Relaxed structures: P-6m2 WN(0001) on I-42d CuGaSe2(103)

8 cells of WN(0001) on 1 of CuGaSe2(103), with [1-210] along [010]; the film is strained by +1.9% and −1.7% in the plane and +0.0% along its normal. The learned potential PET-MAD placed the film on the substrate, for up to three pairs of terminations. DFT then relaxed up to 6 Å on each side of the interface, with the rest of the substrate held and the rest of the film rigid, and the same atoms of each slab alone.

The interface (16 Cu, 16 Ga, 32 N, 32 Se and 32 W atoms), relaxed in r2SCAN+rVV10:
128
Lattice="5.5943 0 0 -2.7971 10.0444 0 0 0 50.4" pbc="T T F"
Se 4.053 0.865 7.508
Se 1.378 7.05 8.352
Ga 2.309 9.265 8.599
Se 1.384 3.21 9.261
Ga 2.435 5.297 9.516
Cu 2.961 1.285 9.563
Se -1.388 9.44 10.076
Cu 0.094 7.519 10.347
Se -1.287 5.599 10.922
Ga 0.019 3.526 11.216
Se 4.153 1.66 11.631
Ga 2.824 9.808 12.021
Se 1.391 7.875 12.367
Cu 2.785 5.951 12.756
Se 1.42 4.018 13.168
Cu 2.797 2.091 13.553
Se 1.399 0.182 13.949
Ga 0 8.282 14.321
Se -1.42 6.355 14.706
Ga 0 4.428 15.09
Se 4.196 2.483 15.462
Cu 0 0.574 15.859
Se 1.42 8.691 16.243
Cu 2.797 6.765 16.627
Se 1.399 4.856 17.023
Ga 2.797 2.911 17.396
Se 1.377 0.984 17.78
Ga 0 9.101 18.164
Se -1.399 7.157 18.537
Cu 0 5.248 18.933
Se 4.217 3.321 19.317
Cu 0 1.394 19.702
Se 1.399 9.53 20.098
Ga 2.797 7.585 20.47
Se 1.377 5.658 20.855
Ga 2.797 3.731 21.239
Se 1.399 1.786 21.611
Cu 0 9.921 22.008
Se -1.377 7.995 22.392
Cu 0 6.068 22.776
Se 4.196 4.159 23.172
Ga 0 2.214 23.545
Se 4.174 0.287 23.929
Ga 2.797 8.405 24.314
Se 1.399 6.46 24.686
Cu 2.797 4.551 25.082
Se 1.42 2.624 25.466
Cu 2.797 0.697 25.851
Se -1.399 8.832 26.247
Ga -0.003 6.879 26.633
Se 4.21 4.918 26.974
Ga -0.079 2.883 27.362
Se 4.082 1.1 27.833
Cu 2.627 9.224 28.116
Se 1.422 7.203 28.625
Cu 2.831 5.286 28.829
Se 1.328 3.47 29.356
Se -1.09 9.548 29.561
Ga 1.498 1.544 30.847
Ga 0.531 8.144 30.815
Cu 1.212 5.359 30.91
Cu 2.675 9.341 30.946
Se -1.545 5.698 31.003
Se 4.196 2.291 31.097
W 4.167 4.023 32.932
W -0.043 6.528 32.986
W 2.775 6.504 33.013
W -0.009 1.498 33.056
W 2.785 1.53 33.101
W 1.375 4.004 33.143
W -1.401 9.032 33.071
W 1.373 9 33.078
N 1.374 2.338 34.526
N -0.05 4.913 34.491
N 2.807 4.926 34.473
N -1.422 7.412 34.483
N 1.368 7.388 34.491
N -0.013 9.911 34.527
N 2.788 9.901 34.516
N 4.18 2.372 34.589
W -0.032 1.513 35.941
W 1.375 4.035 35.879
W 4.171 4.069 35.871
W -0.014 6.559 35.907
W 2.753 6.565 35.912
W -1.419 9.047 35.916
W 1.381 9.044 35.916
W 2.791 1.517 35.952
N 1.371 2.38 37.357
N 4.171 2.383 37.375
N -0.015 4.875 37.372
N 2.757 4.876 37.362
N -1.427 7.39 37.361
N 1.37 7.395 37.355
N -0.025 9.892 37.372
N 2.769 9.89 37.37
W -0.023 1.507 38.789
W 2.774 1.507 38.789
W 1.376 4.018 38.789
W 4.173 4.018 38.789
W -0.023 6.529 38.789
W 2.774 6.529 38.789
W -1.422 9.04 38.789
W 1.376 9.04 38.789
N 1.377 2.363 40.156
N 4.174 2.363 40.156
N -0.022 4.874 40.156
N 2.775 4.874 40.156
N -1.42 7.385 40.156
N 1.377 7.385 40.156
N -0.022 9.896 40.156
N 2.775 9.896 40.156
W -0.02 1.544 41.695
W 2.777 1.544 41.695
W 1.379 4.055 41.695
W 4.176 4.055 41.695
W -0.02 6.566 41.695
W 2.777 6.566 41.695
W -1.418 9.077 41.695
W 1.379 9.077 41.695
N 1.38 2.409 42.821
N 4.177 2.409 42.821
N -0.019 4.92 42.821
N 2.778 4.92 42.821
N -1.418 7.431 42.821
N 1.38 7.431 42.821
N -0.019 9.942 42.821
N 2.778 9.942 42.821

The strained slab of P-6m2 WN(0001) alone (32 N and 32 W atoms), relaxed in r2SCAN+rVV10:
64
Lattice="5.5943 0 0 -2.7971 10.0444 0 0 0 23.04" pbc="T T F"
W -0.002 1.454 6.642
W 2.795 1.454 6.642
W 1.396 3.965 6.642
W 4.194 3.965 6.642
W -0.002 6.476 6.642
W 2.796 6.476 6.642
W -1.4 8.987 6.642
W 1.397 8.987 6.642
N 1.4 2.351 8.053
N 4.197 2.351 8.054
N 0.001 4.863 8.053
N 2.798 4.863 8.054
N -1.397 7.374 8.053
N 1.4 7.374 8.054
N 0.001 9.885 8.053
N 2.798 9.885 8.054
W -0.004 1.484 9.462
W 2.793 1.483 9.462
W 1.395 3.994 9.462
W 4.192 3.994 9.462
W -0.004 6.506 9.462
W 2.793 6.506 9.462
W -1.402 9.017 9.462
W 1.395 9.016 9.462
N 1.39 2.32 10.915
N 4.187 2.32 10.915
N -0.009 4.831 10.915
N 2.788 4.831 10.915
N -1.407 7.342 10.915
N 1.39 7.342 10.915
N -0.009 9.853 10.915
N 2.788 9.853 10.915
W -0.007 1.455 12.341
W 2.79 1.455 12.341
W 1.391 3.966 12.341
W 4.189 3.966 12.341
W -0.007 6.477 12.341
W 2.79 6.477 12.341
W -1.406 8.988 12.341
W 1.391 8.988 12.341
N 1.393 2.31 13.709
N 4.19 2.31 13.709
N -0.006 4.822 13.709
N 2.791 4.822 13.709
N -1.405 7.333 13.709
N 1.393 7.333 13.709
N -0.006 9.844 13.709
N 2.791 9.844 13.709
W -0.004 1.492 15.248
W 2.793 1.492 15.248
W 1.395 4.003 15.248
W 4.192 4.003 15.248
W -0.004 6.514 15.248
W 2.793 6.514 15.248
W -1.402 9.025 15.248
W 1.395 9.025 15.248
N 1.395 2.357 16.373
N 4.193 2.357 16.373
N -0.003 4.868 16.373
N 2.794 4.868 16.373
N -1.402 7.379 16.373
N 1.395 7.379 16.373
N -0.003 9.89 16.373
N 2.794 9.89 16.373

The interface (16 Cu, 16 Ga, 32 N, 32 Se and 32 W atoms), relaxed in r2SCAN+rVV10:
128
Lattice="5.5943 0 0 -2.7971 10.0444 0 0 0 50.4" pbc="T T F"
Se -1.743 9.321 7.515
Cu 2.649 0.664 8.226
Se -1.509 5.571 8.154
Cu -0.469 7.651 8.622
Ga -0.432 3.937 9.324
Se 4.246 1.71 9.423
Ga 2.873 9.735 9.627
Se 1.408 7.808 10.056
Cu 3.032 5.923 10.269
Se 1.428 4.074 10.827
Cu 2.714 2.082 11.26
Se 1.384 0.133 11.639
Ga 0.028 8.256 11.985
Se -1.431 6.341 12.366
Ga 0 4.428 12.77
Se 4.196 2.483 13.143
Cu 0 0.574 13.539
Se 1.42 8.691 13.923
Cu 2.797 6.765 14.307
Se 1.399 4.856 14.704
Ga 2.797 2.911 15.076
Se 1.377 0.984 15.46
Ga 0 9.101 15.845
Se -1.399 7.157 16.217
Cu 0 5.248 16.613
Se 4.217 3.321 16.998
Cu 0 1.394 17.382
Se 1.399 9.53 17.778
Ga 2.797 7.585 18.151
Se 1.377 5.658 18.535
Ga 2.797 3.731 18.919
Se 1.399 1.786 19.292
Cu 0 9.921 19.688
Se -1.377 7.995 20.072
Cu 0 6.068 20.457
Se 4.196 4.159 20.853
Ga 0 2.214 21.225
Se 4.174 0.287 21.61
Ga 2.797 8.405 21.994
Se 1.399 6.46 22.366
Cu 2.797 4.551 22.762
Se 1.42 2.624 23.147
Cu 2.797 0.697 23.531
Se -1.399 8.832 23.927
Ga 0 6.888 24.3
Se 4.174 4.961 24.684
Ga 0 3.034 25.068
Se 4.196 1.089 25.441
Cu 2.797 9.225 25.837
Se 1.419 7.291 26.264
Cu 2.845 5.414 26.638
Se 1.469 3.473 26.976
Ga 2.73 1.447 27.324
Se -1.38 9.524 27.697
Ga 0.066 7.631 28.291
Se -1.402 5.739 28.641
Cu 0.138 3.966 28.863
Se 4.396 1.919 28.992
Cu 2.433 9.768 29.321
Se 1.502 7.807 30.229
Ga 3.705 6.268 30.979
Se 1.113 4.357 31.127
Ga 3.911 1.449 31.221
Se -1.52 9.613 31.192
W 1.179 7.879 33.032
W 5.433 0.336 33.147
W 2.542 5.321 33.102
W -0.219 5.351 33.079
W -1.625 7.881 33.095
W 2.575 0.343 33.178
W 1.17 2.903 33.171
W 3.982 2.844 33.284
N -1.627 6.23 34.521
N 1.171 6.285 34.51
N 1.19 1.22 34.643
N 3.993 1.173 34.628
N -0.172 3.768 34.629
N 2.548 3.752 34.639
N -0.195 8.724 34.57
N 2.576 8.731 34.579
W 5.385 0.348 36.014
W 2.583 0.351 36.014
W 1.189 2.879 36.034
W 3.985 2.858 36.007
W -0.195 5.431 35.974
W 2.551 5.424 35.982
W -1.609 7.882 35.984
W 1.192 7.858 35.972
N 3.98 1.2 37.442
N -1.617 6.226 37.441
N 1.184 1.197 37.453
N -0.226 3.723 37.452
N 2.595 3.723 37.454
N 1.179 6.216 37.478
N -0.209 8.724 37.459
N 2.578 8.728 37.454
W 2.589 0.336 38.877
W 5.386 0.336 38.877
W 1.191 2.847 38.877
W 3.988 2.847 38.877
W -0.208 5.358 38.877
W 2.589 5.358 38.877
W -1.606 7.869 38.877
W 1.191 7.869 38.877
N 1.192 1.191 40.244
N 3.989 1.191 40.244
N -0.207 3.703 40.244
N 2.59 3.703 40.244
N -1.605 6.214 40.244
N 1.192 6.214 40.244
N -0.207 8.725 40.244
N 2.59 8.725 40.244
W 2.592 0.372 41.783
W 5.39 0.372 41.783
W 1.194 2.884 41.783
W 3.991 2.884 41.783
W -0.205 5.395 41.783
W 2.592 5.395 41.783
W -1.603 7.906 41.783
W 1.194 7.906 41.783
N 1.195 1.238 42.909
N 3.992 1.238 42.909
N -0.204 3.749 42.909
N 2.593 3.749 42.909
N -1.602 6.26 42.909
N 1.195 6.26 42.909
N -0.204 8.771 42.909
N 2.593 8.771 42.909

The interface (16 Cu, 16 Ga, 32 N, 32 Se and 32 W atoms), relaxed in r2SCAN+rVV10:
128
Lattice="5.5943 0 0 -2.7971 10.0444 0 0 0 48" pbc="T T F"
Se -1.743 9.321 6.519
Cu 2.649 0.664 7.229
Se -1.509 5.571 7.158
Cu -0.469 7.651 7.625
Ga -0.432 3.937 8.328
Se 4.246 1.71 8.426
Ga 2.873 9.735 8.63
Se 1.408 7.808 9.059
Cu 3.032 5.923 9.272
Se 1.428 4.074 9.831
Cu 2.714 2.082 10.264
Se 1.384 0.133 10.643
Ga 0.028 8.256 10.989
Se -1.431 6.341 11.369
Ga 0 4.428 11.774
Se 4.196 2.483 12.146
Cu 0 0.574 12.542
Se 1.42 8.691 12.927
Cu 2.797 6.765 13.311
Se 1.399 4.856 13.707
Ga 2.797 2.911 14.08
Se 1.377 0.984 14.464
Ga 0 9.101 14.848
Se -1.399 7.157 15.221
Cu 0 5.248 15.617
Se 4.217 3.321 16.001
Cu 0 1.394 16.386
Se 1.399 9.53 16.782
Ga 2.797 7.585 17.154
Se 1.377 5.658 17.538
Ga 2.797 3.731 17.923
Se 1.399 1.786 18.295
Cu 0 9.921 18.691
Se -1.377 7.995 19.076
Cu 0 6.068 19.46
Se 4.196 4.159 19.856
Ga 0 2.214 20.229
Se 4.174 0.287 20.613
Ga 2.797 8.405 20.997
Se 1.399 6.46 21.37
Cu 2.797 4.551 21.766
Se 1.42 2.624 22.15
Cu 2.797 0.697 22.535
Se -1.399 8.832 22.931
Ga 0 6.888 23.303
Se 4.174 4.961 23.688
Ga 0 3.034 24.072
Se 4.196 1.089 24.444
Cu 2.797 9.225 24.84
Se 1.465 7.25 25.18
Cu 2.86 5.349 25.682
Se 1.402 3.463 26.06
Ga 2.815 1.508 26.366
Se -1.343 9.57 26.678
Ga 0.065 7.587 27.11
Se -1.415 5.759 27.663
Cu 0.01 3.901 27.985
Se 4.311 1.896 28.225
Cu 2.54 9.841 28.369
Se 1.299 7.996 29.06
Ga 2.896 6.377 29.724
Se 1.619 4.166 29.789
Se -1.21 9.727 29.836
Ga 2.627 1.858 29.917
N 2.999 6.812 31.636
N 1.548 4.317 31.702
N -1.22 9.437 31.702
N 0.19 1.852 31.781
N 2.974 1.861 31.767
N 4.362 4.345 31.766
N 0.169 6.862 31.754
N 1.569 9.392 31.752
W 4.396 0.977 32.939
W 0.149 3.489 32.947
W -1.205 5.998 32.93
W 1.562 6.023 32.908
W 0.197 8.51 32.917
W 2.957 8.525 32.888
W 1.563 1.008 32.998
W 2.991 3.51 32.97
N 2.975 6.847 34.342
N -1.222 9.338 34.346
N 0.166 1.829 34.417
N 2.988 1.826 34.397
N 1.566 4.345 34.371
N 4.375 4.346 34.412
N 0.182 6.842 34.393
N 1.582 9.348 34.379
W 1.585 0.982 35.814
W 4.377 0.983 35.816
W 0.191 3.51 35.816
W 2.971 3.506 35.812
W -1.226 6.016 35.802
W 1.593 6.013 35.793
W 0.179 8.522 35.797
W 2.985 8.517 35.785
N 0.187 1.853 37.219
N 2.984 1.853 37.219
N -1.212 4.364 37.219
N 1.585 4.364 37.219
N 0.187 6.875 37.219
N 2.984 6.875 37.219
N -1.212 9.386 37.219
N 1.585 9.386 37.219
W 1.589 1.004 38.668
W 4.386 1.004 38.668
W 0.191 3.516 38.668
W 2.988 3.516 38.668
W -1.208 6.027 38.668
W 1.589 6.027 38.668
W 0.191 8.538 38.668
W 2.988 8.538 38.668
N 0.19 1.854 40.04
N 2.987 1.854 40.04
N -1.208 4.365 40.04
N 1.589 4.365 40.04
N 0.19 6.876 40.04
N 2.987 6.876 40.04
N -1.208 9.387 40.04
N 1.589 9.387 40.04
W 1.587 0.991 41.467
W 4.385 0.991 41.467
W 0.189 3.502 41.467
W 2.986 3.502 41.467
W -1.21 6.013 41.467
W 1.588 6.013 41.467
W 0.189 8.524 41.467
W 2.986 8.524 41.467

The strained slab of P-6m2 WN(0001) alone (32 N and 32 W atoms), relaxed in r2SCAN+rVV10:
64
Lattice="5.5943 0 0 -2.7971 10.0444 0 0 0 23.04" pbc="T T F"
N 0.191 1.84 6.668
N 2.988 1.84 6.668
N -1.208 4.351 6.668
N 1.589 4.351 6.668
N 0.191 6.862 6.668
N 2.988 6.862 6.668
N -1.208 9.373 6.668
N 1.589 9.373 6.668
W 1.593 0.968 7.785
W 4.391 0.968 7.785
W 0.195 3.479 7.785
W 2.992 3.479 7.785
W -1.204 5.99 7.785
W 1.593 5.99 7.785
W 0.195 8.501 7.785
W 2.992 8.501 7.785
N 0.192 1.788 9.311
N 2.989 1.788 9.311
N 1.591 4.299 9.311
N 4.388 4.299 9.311
N 0.192 6.81 9.311
N 2.989 6.81 9.311
N -1.206 9.321 9.311
N 1.591 9.321 9.311
W 1.589 0.948 10.696
W 4.386 0.948 10.696
W 0.19 3.459 10.696
W 2.987 3.459 10.696
W -1.208 5.97 10.696
W 1.589 5.97 10.696
W 0.19 8.481 10.696
W 2.987 8.481 10.696
N 0.186 1.812 12.123
N 2.984 1.812 12.123
N 1.585 4.324 12.123
N 4.382 4.324 12.123
N 0.186 6.835 12.123
N 2.984 6.835 12.123
N -1.212 9.346 12.123
N 1.585 9.346 12.123
W 1.589 0.964 13.572
W 4.386 0.964 13.572
W 0.19 3.475 13.572
W 2.987 3.475 13.572
W -1.208 5.986 13.572
W 1.589 5.986 13.572
W 0.19 8.497 13.572
W 2.987 8.497 13.572
N 0.19 1.813 14.945
N 2.987 1.813 14.945
N 1.588 4.324 14.945
N 4.385 4.324 14.945
N 0.19 6.836 14.945
N 2.987 6.836 14.945
N -1.209 9.347 14.945
N 1.588 9.347 14.945
W 1.587 0.95 16.371
W 4.384 0.95 16.371
W 0.188 3.461 16.371
W 2.986 3.461 16.371
W -1.21 5.973 16.371
W 1.587 5.973 16.371
W 0.188 8.484 16.371
W 2.986 8.484 16.371
